Relaxed surfaces of TiZr3Si6Te2In4 (P21/m)

Miller indices refer to the conventional cell with roughly a = 7.3 Å, b = 3.6 Å, c = 24.5 Å, beta = 94.3°. A slab's termination, or an adsorbate's site, needn't be the most stable one. Unless it was free, the lattice is the bulk crystal's, which may come from another functional.

A (212) slab (40 In, 60 Si, 20 Te, 10 Ti and 30 Zr atoms), relaxed in r2SCAN+rVV10:
160
Lattice="10.3188 0 0 3.849 25.2529 0 0 0 28.3315" pbc="T T F"
Te 4.542 8.678 7.224
Te 9.667 8.731 7.272
Zr 7.098 7.665 7.802
Zr 1.944 7.756 7.808
Si 5.808 5.411 8.517
Si 8.369 5.394 8.507
Si 3.231 5.473 8.495
Si 10.955 5.5 8.504
In 2.719 11.154 8.511
In 7.778 11.243 8.506
Si 9.572 2.736 8.678
Si 4.607 2.629 8.824
In 10.59 13.062 8.993
Zr 1.921 3.206 9.119
In 5.181 13.018 9.127
Ti 7.06 3.271 9.241
Si 8.246 0.906 9.374
Zr 0.593 0.285 9.55
Si 3.275 0.771 9.504
In 7.898 14.495 9.465
Ti 5.776 0.311 9.621
In 2.703 14.834 9.602
In 9.028 17.294 9.917
Te 7.077 19.743 9.91
In 5.403 16.661 10.018
Te 12.247 19.652 9.975
Si 10.883 23.21 10.038
Zr 4.5 7.244 10.133
Zr 9.644 7.28 10.123
Si 13.516 23.131 10.108
Si 5.83 23.216 10.12
Si 8.336 23.292 10.106
Te 7.048 8.636 10.443
Te 1.915 8.634 10.461
Zr 9.653 20.855 10.639
Zr 4.504 20.84 10.697
Si 3.217 4.91 10.926
Si 5.786 4.905 10.929
Si 8.338 4.948 10.923
Si 10.965 4.956 10.92
In 9.711 10.72 10.919
In 4.638 10.78 11.197
Si 7.018 1.917 11.296
Si 2.015 1.861 11.391
Ti 4.488 2.61 11.538
Zr 9.647 2.588 11.524
In 12.268 17.037 11.515
In 1.966 12.327 11.625
In 7.197 12.486 11.751
In 10.188 14.707 11.754
Zr 12.213 24.793 11.91
Ti 7.057 24.793 11.964
Si 5.701 0.107 12.074
In 4.482 14.244 12.133
Si 0.706 0.037 12.172
In 7.23 15.801 12.417
Si 5.775 22.447 12.504
Si 8.354 22.431 12.468
Si 10.92 22.398 12.47
Si 13.567 22.41 12.511
Te 4.518 18.662 12.646
Zr 1.938 6.64 12.734
Zr 7.075 6.652 12.718
Te 9.648 18.748 12.678
Zr 7.066 20.044 13.04
Zr 12.251 20.012 13.049
Te 4.508 7.922 13.069
Te 9.665 7.909 13.053
Si 3.22 4.234 13.369
Si 0.651 4.25 13.405
Si 5.768 4.271 13.385
Si 8.392 4.277 13.394
Si 4.43 1.306 13.731
In 1.918 9.933 13.67
In 7.133 9.999 13.736
In 9.739 12.143 13.691
Si 9.751 1.225 13.844
Ti 1.924 1.925 13.968
Zr 7.088 1.89 13.973
In 4.46 11.75 14.151
In 12.283 14.162 14.181
Ti 4.5 23.988 14.364
Zr 9.655 24.022 14.359
Si 6.993 24.688 14.487
In 7.004 13.77 14.641
In 9.611 15.914 14.595
Si 12.314 24.606 14.6
In 4.506 15.979 14.662
Si 8.351 21.636 14.938
Si 10.975 21.642 14.946
Si 5.774 21.663 14.926
Si 13.523 21.679 14.962
Zr 4.493 5.901 15.282
Zr 9.678 5.868 15.291
Te 7.078 18.004 15.279
Te 12.235 17.99 15.262
Zr 4.487 19.273 15.597
Zr 9.668 19.261 15.613
Te 7.096 7.165 15.653
Te 1.906 7.25 15.686
Si 0.649 3.466 15.827
Si 3.177 3.503 15.821
Si 5.823 3.514 15.862
Si 8.39 3.482 15.864
In 9.513 10.111 15.914
Si 1.87 0.623 16.16
In 1.943 11.668 16.198
Si 7.193 0.552 16.258
Zr 4.53 1.12 16.422
Ti 9.686 1.12 16.367
In 6.555 11.206 16.577
In 9.547 13.427 16.581
In 4.459 13.586 16.706
In 4.476 8.876 16.817
Zr 7.096 23.325 16.807
Ti 12.255 23.302 16.793
Si 4.41 24.052 16.94
Si 9.725 23.995 17.035
In 12.106 15.132 17.134
In 7.032 15.193 17.413
Si 3.208 21.002 17.405
Si 5.778 20.956 17.411
Si 8.406 20.964 17.409
Si 10.958 21.007 17.403
Zr 1.921 5.072 17.635
Zr 7.091 5.058 17.692
Te 4.51 17.279 17.871
Te 9.696 17.277 17.888
Si 8.407 2.621 18.225
Si 0.595 2.697 18.211
Si 3.227 2.781 18.224
Zr 7.1 18.633 18.209
Zr 12.243 18.668 18.199
Si 5.86 2.703 18.294
In 11.341 9.252 18.313
Te 9.667 6.17 18.422
Te 4.497 6.261 18.357
In 7.716 8.619 18.414
Ti 7.119 0.348 18.711
In 3.722 11.079 18.729
Zr 1.983 0.375 18.782
Si 13.468 25.141 18.827
In 8.846 11.418 18.866
Si 8.497 25.007 18.958
Ti 9.684 22.642 19.09
In 11.563 12.895 19.204
Zr 4.504 22.707 19.212
In 6.153 12.851 19.338
Si 12.137 23.283 19.507
Si 7.172 23.177 19.653
In 8.965 14.669 19.826
In 3.706 14.759 19.82
Si 3.194 20.44 19.836
Si 5.788 20.413 19.828
Si 8.375 20.519 19.825
Si 10.936 20.502 19.815
Zr 4.48 18.156 20.524
Zr 9.646 18.248 20.529
Te 7.077 17.182 21.059
Te 12.201 17.235 21.108

A (21-3) slab (40 In, 60 Si, 20 Te, 10 Ti and 30 Zr atoms), relaxed in r2SCAN+rVV10:
160
Lattice="10.3188 0 0 1.2895 25.2475 0 0 0 28.3453" pbc="T T F"
Te 1.98 17.55 7.198
Te 7.117 17.565 7.191
Zr 9.712 18.623 7.714
Zr 4.544 18.691 7.702
Si 3.25 20.931 8.426
Si 5.822 20.947 8.406
Si 8.391 20.853 8.415
Si 11.011 20.875 8.387
Si 7.01 23.61 8.638
In 2.924 14.931 8.712
In 8.078 14.933 8.681
Si 2.046 23.708 8.785
In 5.515 13.358 8.95
In 10.67 13.362 8.943
In 0.92 10.046 8.993
In 6.084 10.047 9.018
Zr 9.682 23.135 9.065
Ti 4.501 23.064 9.19
Si 4.393 0.184 9.366
Si 9.741 0.31 9.498
Ti 1.919 0.772 9.627
Zr 7.057 0.802 9.554
In 3.458 11.331 9.707
In 8.624 11.326 9.718
Zr 1.956 19.074 10.021
Zr 7.099 19.052 10.017
Si 3.167 3.121 10.105
Te 4.505 6.673 10.145
Te 9.661 6.696 10.107
Si 0.618 3.039 10.162
Si 8.435 3.116 10.174
Si 5.797 3.186 10.166
Te 4.533 17.637 10.306
Te 9.702 17.629 10.326
Zr 1.909 5.459 10.754
Zr 7.108 5.478 10.794
Si 3.234 21.398 10.845
Si 5.785 21.359 10.836
Si 8.409 21.357 10.833
Si 10.986 21.398 10.834
In 6.579 15.283 11.326
Si 4.454 24.379 11.269
In 1.413 15.235 11.357
Si 9.767 24.436 11.365
Ti 1.925 23.683 11.492
Zr 7.084 23.709 11.483
In 9.154 13.741 11.727
In 4.021 13.754 11.738
In 4.483 9.299 11.808
In 9.661 9.302 11.818
Zr 4.499 1.494 11.935
Ti 9.664 1.495 11.985
In 1.455 11.761 11.956
In 6.607 11.764 11.955
Si 1.838 0.922 12.084
Si 7.163 0.996 12.182
Si 0.629 3.846 12.545
Si 3.19 3.872 12.546
Si 8.37 3.828 12.577
Si 5.846 3.863 12.584
Zr 4.532 19.616 12.614
Zr 9.707 19.638 12.61
Te 1.919 7.547 12.804
Te 7.077 7.571 12.817
Te 1.959 18.345 12.909
Te 7.125 18.355 12.909
Zr 4.509 6.237 13.199
Zr 9.652 6.234 13.183
Si 3.213 21.989 13.306
Si 5.834 21.981 13.314
Si 8.412 22.008 13.324
Si 10.982 22.03 13.288
In 4.702 16.313 13.648
In 9.849 16.288 13.654
Si 1.86 24.935 13.718
Si 7.18 25.022 13.833
Ti 9.674 24.32 13.942
Zr 4.523 24.356 13.946
In 4.207 11.873 14.023
In 9.387 11.903 14.052
In 2.25 14.691 14.322
In 7.388 14.66 14.293
Zr 1.934 2.207 14.4
Ti 7.101 2.244 14.404
Si 9.595 1.541 14.513
Si 4.597 1.629 14.628
In 1.755 10.25 14.697
In 6.926 10.275 14.691
Si 0.623 4.582 15.031
Si 3.244 4.575 15.04
Si 8.364 4.555 15.021
Si 5.794 4.534 15.058
Zr 1.948 20.326 15.147
Zr 7.124 20.33 15.162
Te 4.498 8.219 15.437
Te 9.651 8.208 15.437
Te 4.538 19.016 15.541
Te 9.698 18.992 15.528
Zr 1.925 6.947 15.732
Zr 7.069 6.925 15.735
Si 3.267 22.691 15.8
Si 5.828 22.718 15.8
Si 8.406 22.735 15.769
Si 10.929 22.7 15.761
Si 8.324 0.32 16.164
Si 3.329 0.394 16.261
In 5.002 14.802 16.389
In 10.169 14.799 16.39
Zr 1.958 25.069 16.41
Ti 7.111 25.068 16.36
In 1.974 17.265 16.538
In 7.114 17.261 16.528
In 2.436 12.809 16.607
In 7.622 12.822 16.618
Ti 4.532 2.88 16.853
Zr 9.692 2.854 16.863
Si 7.009 2.128 16.98
In 5.043 11.328 16.988
In 10.196 11.28 17.02
Si 2.003 2.184 17.077
Si 0.672 5.204 17.51
Si 3.223 5.165 17.5
Si 5.789 5.166 17.511
Si 8.367 5.206 17.512
Zr 4.548 21.104 17.592
Zr 9.668 21.086 17.551
Te 1.924 8.926 18.039
Te 7.074 8.934 18.019
Te 1.952 19.89 18.201
Te 7.114 19.868 18.238
Si 3.29 23.443 18.241
Si 8.34 23.448 18.171
Si 10.979 23.377 18.179
Si 5.839 23.524 18.183
Zr 4.501 7.489 18.325
Zr 9.677 7.512 18.329
In 2.999 15.232 18.639
In 8.151 15.238 18.627
Ti 3.248 0.544 18.718
Zr 8.429 0.514 18.791
Si 5.746 1.005 18.847
Si 0.775 1.132 18.98
Ti 1.956 3.499 19.155
Zr 7.093 3.428 19.28
In 10.692 16.517 19.327
In 0.942 13.205 19.396
In 6.106 13.202 19.403
In 5.537 16.517 19.353
Si 4.411 2.855 19.56
In 3.533 11.632 19.634
Si 9.766 2.954 19.707
In 8.698 11.63 19.665
Si 0.635 5.616 19.94
Si 3.207 5.632 19.919
Si 8.385 5.711 19.931
Si 5.765 5.689 19.958
Zr 1.913 7.872 20.644
Zr 7.064 7.94 20.631
Te 4.476 9.013 21.147
Te 9.659 8.998 21.154

A (102) slab (16 In, 24 Si, 8 Te, 4 Ti and 12 Zr atoms), relaxed in r2SCAN+rVV10 with the first 25 atoms held:
64
Lattice="3.6454 0 0 0 29.4348 0 0 0 26.8396" pbc="T T F"
In 2.734 16.568 11.424
Zr 0.911 26.198 11.551
Te 0.911 19.512 11.651
Si 0.911 2.926 11.802
Si 0.911 29.129 11.916
Zr 0.911 5.699 12.124
Zr 2.734 21.686 12.379
Si 2.734 24.438 12.734
Si 2.734 27.83 12.792
Ti 2.734 1.233 12.941
Te 2.734 7.871 12.872
In 0.911 10.821 13.095
Si 2.734 3.941 13.283
In 2.734 13.399 13.556
In 0.911 16.036 13.988
Si 0.911 25.493 14.261
In 2.734 18.614 14.449
Ti 0.911 28.202 14.603
Te 0.911 21.563 14.672
Si 0.911 1.604 14.752
Si 0.911 4.997 14.81
Zr 0.911 7.749 15.165
Zr 2.734 23.736 15.42
Si 2.734 0.306 15.628
Si 2.734 26.509 15.742
In 2.734 10.318 7.84
Te 0.911 18.012 7.752
In 0.911 12.941 8.229
Si 0.911 21.612 8.272
In 2.734 15.686 8.515
Si 0.911 26.831 8.558
Ti 0.911 24.111 8.792
Si 0.911 1.062 8.852
Zr 0.911 3.653 9.256
Zr 2.734 19.685 9.32
Si 2.734 25.732 9.539
Te 2.734 5.87 9.679
Si 2.734 22.428 9.691
Zr 2.734 28.598 9.919
In 0.911 8.803 10.058
Si 2.734 1.906 10.305
In 2.734 11.54 10.714
In 0.911 14.106 11.081
Si 0.911 23.428 11.258
In 0.911 12.469 15.921
Zr 2.734 3.206 15.981
Te 2.734 9.851 16.23
Si 2.734 5.987 16.288
In 2.734 15.112 16.713
In 0.911 17.662 16.87
Si 0.911 27.494 17.238
In 2.734 20.39 17.292
Zr 0.911 0.786 17.625
Si 0.911 6.915 17.883
Te 0.911 23.525 17.86
Si 0.911 3.618 17.997
Zr 2.734 25.737 18.279
Zr 0.911 9.609 18.501
Ti 2.734 5.219 18.741
Si 2.734 28.327 18.693
In 0.911 13.505 18.893
Si 2.734 2.528 18.981
Si 2.734 7.654 19.377
Te 2.734 11.32 20.001

A (213) slab (40 In, 60 Si, 20 Te, 10 Ti and 30 Zr atoms), relaxed in r2SCAN+rVV10 with the first 60 atoms held:
160
Lattice="10.3188 0 0 -3.8941 26.0325 0 0 0 26.9195" pbc="T T F"
In -0.655 13.033 11.376
In 4.508 13.037 11.382
Si 0.63 2.657 11.649
Si 5.828 2.643 11.685
Si 8.387 2.636 11.66
Si 3.227 2.671 11.673
Te -0.645 6.383 11.672
Te 4.516 6.37 11.668
Si 5.703 25.676 11.841
In 1.927 14.79 12.03
In 7.086 14.797 12.031
Si 0.708 25.619 11.994
Zr 1.94 0.234 12.147
Ti 7.1 0.275 12.162
Ti 1.917 23.071 12.338
Zr -3.242 23.111 12.353
In 1.931 8.548 12.469
In 7.089 8.555 12.47
Si 4.415 23.759 12.506
Si -0.581 23.702 12.659
Te -0.658 16.962 12.829
Te 4.501 16.976 12.833
Si 0.63 20.709 12.84
Si 3.189 20.703 12.815
Si 5.79 20.674 12.828
Si -1.932 20.688 12.851
In -0.647 10.312 13.124
In 4.509 10.309 13.119
Zr 1.915 18.276 13.307
Zr 7.086 18.27 13.318
Zr 4.526 4.174 13.612
Zr 9.673 4.179 13.601
In 1.932 12.141 13.801
In 7.088 12.138 13.796
Si 3.252 1.747 14.104
Si 5.811 1.74 14.079
Si 0.651 1.775 14.092
Si 8.373 1.761 14.069
Te 1.94 5.474 14.087
Te 7.098 5.487 14.091
Si 3.127 24.78 14.26
In -0.648 13.894 14.449
Si -1.868 24.723 14.414
In 4.51 13.901 14.451
Ti 0.63 25.411 14.581
Zr 5.789 25.371 14.566
Ti -0.659 22.175 14.758
Zr 4.501 22.215 14.773
In -0.645 7.653 14.888
In 4.513 7.659 14.89
Si 1.839 22.863 14.925
Si -3.156 22.806 15.079
Te 7.085 16.067 15.248
Si 0.613 19.807 15.235
Si 3.214 19.778 15.247
Te 1.925 16.08 15.252
Si -1.946 19.814 15.259
Si 5.811 19.792 15.27
In 1.933 9.413 15.538
In 7.096 9.416 15.543
Te 4.493 18.936 7.727
Ti -3.244 24.834 7.736
Zr 1.932 24.88 7.673
Si -0.757 25.618 7.658
In 1.546 11.167 7.816
Te -0.649 18.934 7.768
Si 4.587 25.537 7.8
In 7.144 9.958 8.128
Si -1.993 22.522 8.075
Si 0.639 22.478 8.105
Si 3.246 22.542 8.126
Si 5.776 22.572 8.095
Te 7.094 6.785 8.412
In 4.52 11.778 8.359
In -1.185 12.41 8.445
Te 1.892 6.819 8.472
Zr 1.931 20.12 8.519
Zr 7.072 20.118 8.497
Zr -0.658 5.7 8.931
Zr 4.488 5.782 8.923
In 4.379 16.146 9.026
In 2.078 14.031 9.1
In 6.588 13.954 9.093
In -0.526 16.06 9.146
Si 1.805 0.691 9.24
Si 0.643 3.36 9.295
Si 3.179 3.445 9.317
Si 5.83 3.428 9.321
Si 8.361 3.364 9.313
Si 7.144 0.627 9.373
Zr 4.478 1.069 9.737
In 4.207 9.004 9.664
Ti 9.643 1.091 9.783
In -0.388 9.459 9.914
Zr -0.661 24.041 9.991
Ti 4.502 24.026 10.005
Si -3.288 24.682 10.161
Si 2.029 24.626 10.272
Te 7.086 17.848 10.354
Te 1.921 17.883 10.374
Si -1.977 21.589 10.406
Si 0.677 21.605 10.44
Si 3.199 21.628 10.433
Si 5.788 21.618 10.394
In 2.148 11.115 10.825
Zr 4.504 19.19 10.833
In 7.042 11.142 10.894
Zr -0.66 19.191 10.855
Zr 1.921 5.071 11.146
Zr 7.101 5.055 11.159
Zr -0.66 17.395 15.76
Zr 4.52 17.378 15.773
In -0.601 11.307 16.025
Zr 1.937 3.26 16.086
Zr 7.1 3.258 16.064
In 4.293 11.335 16.094
Si 0.653 0.831 16.525
Si 3.242 0.822 16.486
Si 5.764 0.845 16.48
Si 8.417 0.86 16.513
Te 4.52 4.567 16.545
Te -0.645 4.601 16.566
Si 0.518 23.856 16.647
Si 5.835 23.8 16.758
Zr 3.208 24.441 16.929
Ti -1.955 24.456 16.914
In 6.829 12.991 17.005
Ti 7.117 21.359 17.136
Zr 1.962 21.38 17.183
In 2.233 13.445 17.256
Si -0.703 21.823 17.546
Si 0.611 19.022 17.598
Si 3.261 19.004 17.603
Si -1.92 19.086 17.606
Si 5.797 19.09 17.625
Si 4.635 21.758 17.68
In 6.967 6.389 17.774
In 4.363 8.419 17.82
In -0.147 8.496 17.826
In 2.062 6.303 17.893
Zr 1.953 16.668 17.996
Zr 7.099 16.75 17.988
Zr 4.51 2.329 18.4
Zr 9.687 2.332 18.422
Te 4.549 15.63 18.448
In 7.626 10.039 18.475
Te -0.653 15.665 18.507
In 1.921 10.671 18.561
In -0.704 12.491 18.791
Si -3.229 25.91 18.825
Si -0.699 25.94 18.793
Si 1.907 26.004 18.815
Si 4.54 25.959 18.844
In 4.895 11.282 19.103
Si -2.04 22.945 19.12
Te 1.948 3.513 19.193
Te 7.09 3.516 19.152
Zr 0.614 23.602 19.246
Ti 5.791 23.648 19.184
Si 3.304 22.864 19.262

A (10-3) slab (16 In, 24 Si, 8 Te, 4 Ti and 12 Zr atoms), relaxed in r2SCAN+rVV10 with the first 32 atoms held:
64
Lattice="3.6454 0 0 0 31.6011 0 0 0 25.1698" pbc="T T F"
Si 2.734 14.966 10.345
Zr 2.734 12.173 10.402
Si 2.734 23.923 10.581
Zr 2.734 21.125 10.681
Si 2.734 18.171 10.767
In 2.734 6.988 10.866
Te 0.911 9.941 10.941
In 0.911 4.379 11.089
In 2.734 1.713 11.261
Te 2.734 27.769 11.418
In 0.911 30.707 11.478
Ti 0.911 16.542 11.641
Si 0.911 13.81 11.726
Si 0.911 19.382 11.761
Zr 0.911 25.537 11.933
Si 0.911 22.762 12.029
Si 2.734 12.62 13.141
Zr 2.734 9.845 13.237
Si 2.734 16 13.409
Si 2.734 21.571 13.444
Ti 2.734 18.84 13.529
In 2.734 4.674 13.692
Te 0.911 7.612 13.752
In 0.911 2.067 13.909
In 2.734 31.003 14.08
Te 2.734 25.441 14.229
In 0.911 28.393 14.304
Si 0.911 17.211 14.403
Zr 0.911 14.257 14.489
Si 0.911 11.459 14.589
Si 0.911 20.415 14.825
Zr 0.911 23.209 14.768
Si 2.734 17.087 7.594
Si 2.734 20.782 7.636
Zr 2.734 14.459 7.749
Si 2.734 26.028 7.835
Te 2.734 29.716 7.764
Te 0.911 12.212 7.953
In 2.734 8.688 8.144
Ti 2.734 23.473 8.097
In 0.911 5.925 8.372
In 2.734 3.282 8.486
In 0.911 0.419 8.677
Si 0.911 21.789 8.717
Zr 0.911 18.887 8.823
Si 0.911 16.115 8.952
Zr 0.911 27.844 9.081
Si 0.911 25.069 9.165
Si 2.734 10.313 16.005
Zr 2.734 7.538 16.089
Si 2.734 19.267 16.218
Zr 2.734 16.495 16.347
In 2.734 3.362 16.492
Si 2.734 13.593 16.453
In 0.911 0.498 16.684
In 2.734 29.457 16.798
In 0.911 26.693 17.026
Ti 0.911 11.909 17.072
Te 2.734 23.169 17.216
Si 0.911 9.354 17.334
Te 0.911 5.666 17.406
Zr 0.911 20.923 17.421
Si 0.911 14.6 17.534
Si 0.911 18.295 17.575

A (213) slab (40 In, 60 Si, 20 Te, 10 Ti and 30 Zr atoms), relaxed in r2SCAN+rVV10:
160
Lattice="10.3188 0 0 -3.8941 26.0325 0 0 0 26.8127" pbc="T T F"
Te 7.079 10.136 7.048
Te 1.9 10.331 7.237
Zr -0.648 9.112 7.628
Zr 4.472 9.178 7.648
In 4.448 17.077 7.59
In 7.217 15.841 7.714
Si 1.824 4.144 8.112
Si 0.619 6.817 8.135
Si 8.363 6.842 8.136
Si 3.181 6.905 8.135
Si 5.808 6.906 8.125
Si 7.173 4.022 8.244
In 7.09 12.777 8.275
In 1.893 15.519 8.305
Zr 4.493 4.58 8.585
Si 0.499 2.267 8.668
Ti -0.693 4.637 8.715
Zr 3.167 1.626 8.8
Si 5.846 2.119 8.786
In -0.617 13.967 8.772
In 4.514 13.995 8.784
Te -3.236 21.714 8.772
Te 1.893 21.789 8.769
Ti 8.347 1.647 8.875
In 0.754 18.91 9.05
Si 5.718 25.294 9.124
Si -1.969 25.218 9.184
Si 0.66 25.301 9.195
Si 3.167 25.363 9.184
In 1.996 12.397 9.543
Zr -0.662 22.88 9.598
Zr 4.484 22.9 9.551
Zr 1.892 8.558 9.916
Zr 7.072 8.566 9.921
In -1.223 16.698 10.128
In 7.118 19.053 10.19
Te -0.668 9.973 10.31
Te 4.466 9.975 10.335
In 3.359 18.134 10.252
Si 0.58 6.184 10.512
Si 3.216 6.189 10.503
Si 5.79 6.159 10.504
Si 8.35 6.155 10.507
In 5.713 16.306 10.466
Si 9.591 3.134 10.661
Si 4.588 3.07 10.75
Zr 1.898 3.789 10.935
Ti 7.059 3.816 10.947
Zr 0.62 0.714 11.099
Ti 5.786 0.711 11.148
In 7.047 11.915 11.071
Si 8.276 1.274 11.307
In 1.666 15.845 11.299
Si 3.281 1.196 11.399
Te -0.633 20.599 11.44
Te 4.497 20.675 11.437
Si -1.916 24.326 11.526
Si 3.191 24.349 11.481
Si 5.754 24.311 11.483
Si 0.608 24.363 11.522
In -0.948 13.86 11.849
In 4.573 13.837 11.909
Zr -3.221 21.894 11.918
Zr 1.902 21.929 11.906
Zr -0.693 7.774 12.412
Zr 4.506 7.755 12.409
In 1.847 12.886 12.547
Si 0.639 5.343 12.917
Si 3.221 5.312 12.923
Si 5.79 5.304 12.887
Si 8.334 5.339 12.909
Te 1.905 9.011 12.861
Te 7.063 9.07 12.882
In 7.248 15.854 12.942
Si 7.003 2.351 13.043
In -0.417 17.605 13.057
Si 2.004 2.261 13.151
In 4.375 17.499 13.176
Zr 9.659 2.917 13.328
Ti 4.498 2.951 13.324
Ti -0.665 25.769 13.488
Zr 4.493 25.802 13.485
In -0.542 11.221 13.637
Si 5.723 0.426 13.661
Si 0.724 0.336 13.77
In 4.25 11.115 13.756
In 6.904 12.866 13.871
Te 7.088 19.649 13.931
Si -1.957 23.416 13.926
Si 0.612 23.408 13.89
Si 3.194 23.377 13.896
Si 5.818 23.381 13.904
Te 1.928 19.709 13.952
In 1.986 15.833 14.266
Zr 4.526 20.945 14.401
Zr -0.673 20.965 14.404
Zr 1.931 6.79 14.907
Zr 7.054 6.825 14.894
In -0.74 14.883 14.903
In 4.78 14.859 14.964
Si 0.642 4.37 15.332
Si 3.225 4.356 15.291
Si 5.749 4.393 15.287
Si 8.397 4.408 15.33
Si 4.446 1.491 15.414
Te -0.664 8.045 15.375
Te 4.466 8.121 15.373
Si 9.77 1.413 15.506
In 2.167 12.875 15.514
Ti 1.941 1.977 15.665
Zr 7.107 1.973 15.713
In 7.104 16.805 15.741
Ti -3.226 24.904 15.866
Zr 1.935 24.931 15.878
Si -0.755 25.65 16.063
Si 4.56 25.585 16.151
In 8.439 12.414 16.346
Si 0.616 22.53 16.31
Si 3.253 22.536 16.301
Si -1.957 22.561 16.308
Si 5.802 22.565 16.306
Te -0.633 18.744 16.478
Te 4.501 18.747 16.503
In 7.033 9.667 16.623
In 0.474 10.586 16.561
In 5.056 12.022 16.684
Zr 1.941 20.162 16.896
Zr 7.08 20.153 16.891
Zr 4.495 5.839 17.215
Zr -0.651 5.819 17.262
In 1.837 16.323 17.27
Si 0.666 3.357 17.629
Si 3.173 3.418 17.617
Si 5.802 3.501 17.629
Si 8.434 3.425 17.688
In 3.079 9.81 17.763
Ti 9.698 1.041 17.938
Si 1.881 0.569 18.027
Zr 4.56 1.061 18.012
Te 1.94 6.93 18.043
Te 7.069 7.005 18.041
In -0.681 14.725 18.029
In 4.45 14.753 18.04
Si 7.228 0.42 18.145
Ti 4.526 24.083 18.098
Zr -0.66 24.14 18.228
In 1.94 13.201 18.508
In 7.062 15.942 18.537
Si -3.341 24.698 18.569
Si -1.975 21.813 18.687
Si 0.652 21.815 18.678
Si 3.214 21.903 18.678
Si 5.788 21.878 18.677
Si 2.009 24.576 18.7
In 6.934 12.879 19.098
In -0.615 11.642 19.223
Zr -0.639 19.542 19.165
Zr 4.48 19.608 19.185
Te 1.932 18.388 19.576
Te 7.072 18.584 19.765

A (112) slab (32 In, 48 Si, 16 Te, 8 Ti and 24 Zr atoms), relaxed in r2SCAN+rVV10 with the first 48 atoms held:
128
Lattice="8.1615 0 0 1.6099 25.4937 0 0 0 27.3545" pbc="T T F"
In 2.845 12.402 11.446
Si 7.775 4.328 11.587
In 8.556 10.373 11.685
Ti 1.222 2.129 11.763
Te 6.116 7.908 11.799
Si 4.36 25.229 11.84
Si 6.099 22.315 11.87
Zr 7.738 20.084 12.053
Zr 3.661 6.35 12.178
Si 7.039 1.205 12.391
Si 5.301 4.118 12.361
Te 5.284 18.526 12.432
In 2.844 16.06 12.546
Ti 2.017 24.305 12.468
Si 3.624 22.106 12.644
In 8.554 14.031 12.785
In 6.107 11.929 13.004
Si 2.832 3.866 13.126
In 3.662 9.897 13.246
Zr 4.488 1.617 13.313
Te 1.22 7.451 13.364
Si 9.365 21.881 13.442
Si 7.834 24.729 13.501
Zr 2.828 19.617 13.608
Zr 6.943 5.876 13.747
Si 1.937 0.765 13.854
Si 0.407 3.613 13.912
Te 8.551 18.043 13.99
Zr 5.283 23.876 14.042
In 6.109 15.597 14.109
Si 6.94 21.628 14.229
In 3.664 13.565 14.35
In 1.217 11.463 14.569
Si 6.147 3.388 14.71
In 6.928 9.433 14.809
Ti 7.755 1.189 14.887
Te 4.488 6.968 14.922
Si 4.471 21.376 14.993
Si 2.732 24.289 14.963
Zr 6.11 19.144 15.177
Zr 2.033 5.41 15.301
Si 5.411 0.265 15.514
Si 3.672 3.178 15.484
Te 3.655 17.586 15.556
Ti 8.55 23.365 15.591
In 1.216 15.121 15.669
Si 1.996 21.166 15.768
In 6.926 13.091 15.908
Te 3.53 20.322 7.437
Si 5.365 2.487 7.473
Si 4.725 4.793 7.667
Te 8.085 7.717 7.781
Zr 6.929 0.313 7.941
Si 2.011 23.618 8.177
In 3.117 17.613 8.306
Si 0.673 4.295 8.357
In 3.1 12.155 8.389
In 5.412 14.244 8.391
Zr 2.55 6.024 8.484
Si 4.273 0.723 8.59
In 0.658 10.399 8.635
Ti 2.913 3.019 8.782
Si 7.769 23.309 8.812
Zr 9.439 21.129 8.973
Si 0.545 1.961 9.081
Zr 5.484 7.148 9.097
Te 6.914 19.808 9.097
Si 6.826 4.926 9.322
In 2.296 14.937 9.368
Si 5.266 23.087 9.535
Ti 3.608 25.302 9.458
In 5.76 17.143 9.626
In 7.979 13.112 9.713
In 5.568 10.909 9.877
Te 2.975 8.421 10.011
Si 4.44 4.731 10.114
Zr 6.096 2.478 10.233
Si 2.874 22.879 10.333
Si 7.836 0.125 10.404
Zr 4.454 20.608 10.379
Zr 8.544 6.783 10.612
Si 3.579 1.651 10.762
Si 1.981 4.512 10.79
Te 2.021 19.021 10.824
In 8.254 16.335 10.873
Zr 6.888 24.849 10.955
Si 8.584 22.606 11.111
In 5.241 14.423 11.446
In 4.53 11.07 15.908
Si 1.187 2.888 16.243
Zr 2.884 0.645 16.399
Te 7.75 6.473 16.53
In 1.517 9.158 16.482
Si 7.79 20.981 16.564
Si 6.193 23.842 16.592
Zr 1.228 18.711 16.742
Si 6.897 2.614 17.022
Zr 5.317 4.885 16.976
Si 1.935 25.368 16.951
Zr 3.675 23.016 17.122
Si 5.331 20.763 17.24
Te 6.796 17.073 17.344
In 4.203 14.585 17.477
In 1.792 12.382 17.641
In 4.011 8.35 17.728
Si 4.505 2.407 17.819
Ti 6.163 0.192 17.896
In 7.475 10.557 17.987
Si 2.946 20.568 18.033
Te 2.857 5.686 18.258
Zr 4.288 18.346 18.258
Si 9.227 23.533 18.273
Zr 0.333 4.365 18.381
Si 2.002 2.185 18.542
Ti 6.859 22.475 18.573
In 9.113 15.095 18.72
Si 5.499 24.771 18.764
Zr 7.221 19.469 18.871
In 6.655 7.881 19.048
In 4.36 11.25 18.964
In 6.672 13.339 18.965
Si 9.099 21.199 18.997
Si 7.76 1.876 19.177
Zr 2.843 25.181 19.414
Te 1.686 17.777 19.573
Si 5.046 20.701 19.688
Te 6.241 5.172 19.918
Si 4.407 23.007 19.881
